Relaxed structures: Im-3m Na(110) on Fm-3m LaH2(111)

10 cells of Na(110) on 9 of LaH2(111), with [1-13] along [1-21]; the film is strained by +1.3% and −0.7% in the plane and −0.1% along its normal. The learned potential PET-MAD placed the film on the substrate, for up to three pairs of terminations. DFT then relaxed up to 6 Å on each side of the interface, with the rest of the substrate held and the rest of the film rigid, and the same atoms of each slab alone.

The interface (H72La36Na40), relaxed in r2SCAN+rVV10:
148
Lattice="0 6.9207 0 -17.9807 -3.4604 0 0 0 35.84" pbc="T T F"
H -13.989 -1.154 6.671
H -9.993 -1.154 6.671
H -5.997 -1.154 6.671
H -15.986 2.307 6.671
H -11.991 2.307 6.671
H -7.995 2.306 6.671
H -3.999 2.306 6.671
H -0.004 2.306 6.671
H -2.001 5.767 6.671
La -15.984 -0.002 7.564
La -11.988 -0.002 7.564
La -7.993 -0.002 7.564
La -3.997 -0.002 7.564
La -13.986 3.458 7.564
La -9.991 3.458 7.564
La -5.995 3.458 7.564
La -1.999 3.458 7.564
La -0.001 6.918 7.564
H -15.992 -2.311 8.283
H -13.994 1.149 8.283
H -9.999 1.149 8.283
H -6.003 1.149 8.283
H -2.007 1.149 8.283
H -11.997 4.609 8.283
H -8.001 4.609 8.283
H -4.005 4.609 8.283
H -0.009 4.609 8.283
H -15.983 0.002 9.905
H -11.988 0.002 9.905
H -7.992 0.002 9.905
H -3.996 0.002 9.905
H -0.001 0.002 9.905
H -13.986 3.462 9.905
H -9.99 3.462 9.905
H -5.994 3.462 9.905
H -1.998 3.462 9.905
La -15.981 -2.308 10.754
La -17.979 1.153 10.754
La -13.983 1.153 10.754
La -9.987 1.153 10.754
La -5.991 1.153 10.754
La -1.996 1.153 10.754
La -11.985 4.613 10.754
La -7.989 4.613 10.754
La -3.994 4.613 10.754
H -13.985 -1.153 11.572
H -9.989 -1.153 11.572
H -5.994 -1.153 11.572
H -15.983 2.307 11.572
H -11.987 2.307 11.572
H -7.991 2.307 11.572
H -3.996 2.307 11.572
H 0 2.307 11.572
H -1.998 5.767 11.572
H -15.983 -2.307 13.204
H -11.987 -2.307 13.204
H -13.985 1.153 13.204
H -9.989 1.153 13.204
H -5.994 1.153 13.204
H -1.998 1.153 13.204
H -7.991 4.614 13.204
H -3.996 4.614 13.204
H 0 4.614 13.204
La -9.989 -1.157 14.007
La -17.977 -1.146 14.013
La -13.984 -1.149 14.008
La -15.982 2.314 14.011
La -11.986 2.306 14.006
La -7.989 2.304 14.007
La -3.99 2.308 14.015
La -5.988 5.767 14.012
La -1.993 5.773 14.015
H -11.985 -0.002 14.847
H -7.99 -0.006 14.844
H -13.982 3.463 14.845
H -9.988 3.454 14.845
H -5.99 3.456 14.845
H -17.978 -3.45 14.861
H -15.98 0.007 14.853
H -3.99 0.001 14.863
H -1.993 3.468 14.863
H -13.976 -1.151 16.446
H -9.988 -1.179 16.445
H -11.98 2.292 16.444
H -7.99 2.277 16.445
H -17.966 -1.122 16.455
H -15.972 2.328 16.451
H -3.975 2.306 16.463
H -5.98 5.749 16.455
H -1.979 5.791 16.462
La -15.967 0.021 17.245
La -11.977 -0.016 17.232
La -7.993 -0.031 17.224
La -9.985 3.434 17.228
La -5.997 3.437 17.223
La -13.969 3.462 17.232
La -17.965 -3.421 17.258
La -3.985 0.002 17.25
La -1.978 3.491 17.258
H -15.938 -2.279 17.939
H -9.977 1.127 17.939
H -6.001 1.115 17.946
H -13.951 1.161 17.937
H -11.963 4.602 17.937
H -7.99 4.579 17.939
H -17.938 1.197 17.953
H -1.98 1.174 17.958
H -4.003 4.581 17.967
Na -15.573 -2.066 20.345
Na -9.93 1.046 20.344
Na -13.749 1.247 20.341
Na -7.997 4.382 20.34
Na -11.852 4.604 20.342
Na -6.095 0.684 20.353
Na -17.332 1.705 20.402
Na -4.246 3.664 20.397
Na -0.939 2.257 20.544
Na -2.536 6.427 20.58
Na -5.42 5.275 23.342
Na -17.965 -2.924 23.434
Na -9.019 -0.97 23.374
Na -12.591 -0.385 23.374
Na -16.176 0.194 23.384
Na -3.626 1.421 23.389
Na -7.235 2.174 23.358
Na -10.807 2.791 23.379
Na -14.381 3.355 23.37
Na -1.798 4.416 23.438
Na -15.3 -1.586 26.363
Na -6.31 0.144 26.363
Na -9.906 0.836 26.363
Na -13.502 1.528 26.363
Na -17.098 2.22 26.363
Na -0.916 2.566 26.363
Na -4.512 3.258 26.363
Na -8.108 3.95 26.363
Na -11.704 4.642 26.363
Na -2.714 6.372 26.363
Na -9.007 -1.063 29.314
Na -12.603 -0.371 29.314
Na -16.199 0.321 29.314
Na -0.016 0.667 29.314
Na -3.613 1.359 29.314
Na -7.209 2.051 29.314
Na -10.805 2.743 29.314
Na -14.401 3.435 29.314
Na -1.814 4.473 29.314
Na -5.41 5.165 29.314

The strained slab of Im-3m Na(110) alone (Na40), relaxed in r2SCAN+rVV10:
40
Lattice="0 6.9207 0 -17.9807 -3.4604 0 0 0 22.4" pbc="T T F"
Na -15.306 -1.577 6.772
Na -6.315 0.153 6.772
Na -9.912 0.846 6.772
Na -13.508 1.538 6.772
Na -17.104 2.23 6.772
Na -0.921 2.576 6.772
Na -4.517 3.268 6.772
Na -8.114 3.96 6.772
Na -11.71 4.652 6.772
Na -2.719 6.382 6.772
Na -9.012 -1.058 9.726
Na -12.609 -0.366 9.726
Na -16.205 0.326 9.726
Na -0.022 0.672 9.726
Na -3.618 1.365 9.726
Na -7.215 2.057 9.726
Na -10.811 2.749 9.726
Na -14.407 3.441 9.726
Na -1.82 4.479 9.726
Na -5.416 5.171 9.726
Na -15.305 -1.582 12.677
Na -6.314 0.148 12.677
Na -9.911 0.84 12.677
Na -13.507 1.532 12.677
Na -17.103 2.224 12.677
Na -0.92 2.57 12.677
Na -4.516 3.263 12.677
Na -8.113 3.955 12.677
Na -11.709 4.647 12.677
Na -2.718 6.377 12.677
Na -9.011 -1.059 15.628
Na -12.607 -0.367 15.628
Na -16.203 0.325 15.628
Na -0.021 0.671 15.628
Na -3.617 1.363 15.628
Na -7.213 2.055 15.628
Na -10.809 2.747 15.628
Na -14.405 3.439 15.628
Na -1.819 4.478 15.628
Na -5.415 5.17 15.628
